Relaxed structures from a DFT study of Ruddlesden-Popper Ba3Ti2O7; (001) film at 0% biaxial strain

They can include metastable forms, forms that only their symmetry keeps from distorting, and reference structures, such as a clean host or a free molecule. Many lattices were held, and may come from another functional. Learned potentials proposed many of the starting structures, and made any amorphous part.

A crystal, started in the Ruddlesden–Popper n = 2 structure (Ba3Ti2O7), relaxed in PBEsol while clamped as a (001) film:
{"group": "Fmm2", "cell": {"a": 5.649, "b": 21.102, "c": 5.649}, "sites": [["Ba", "4a", 0, 0, 0.4912], ["Ba", "8c", 0, 0.1835, 0.4922], ["O", "4a", 0, 0, 0.0029], ["O", "8c", 0, 0.1869, 0.0026], ["O", "16e", 0.2469, 0.0946, 0.753], ["Ti", "8c", 0, 0.0953, 0.9824]]}

A crystal, started in the Ruddlesden–Popper n = 2 structure (Ba3Ti2O7), relaxed in r2SCAN+rVV10 while clamped as a (001) film:
{"group": "Fmm2", "cell": {"a": 5.671, "b": 21.197, "c": 5.671}, "sites": [["Ba", "4a", 0, 0, 0.4912], ["Ba", "8c", 0, 0.1839, 0.4923], ["O", "4a", 0, 0, 0.0028], ["O", "8c", 0, 0.1864, 0.0023], ["O", "16e", 0.2462, 0.0945, 0.7538], ["Ti", "8c", 0, 0.095, 0.9811]]}

A crystal, started in the Ruddlesden–Popper n = 2 structure (Ba3Ti2O7), relaxed in LDA while clamped as a (001) film:
{"group": "Fmm2", "cell": {"a": 5.582, "b": 20.956, "c": 5.582}, "sites": [["Ba", "4a", 0, 0, 0.4941], ["Ba", "8c", 0, 0.1837, 0.4947], ["O", "4a", 0, 0, 0.9997], ["O", "8c", 0, 0.187, 0.9996], ["O", "16e", 0.2488, 0.0946, 0.7497], ["Ti", "8c", 0, 0.0953, 0.9898]]}
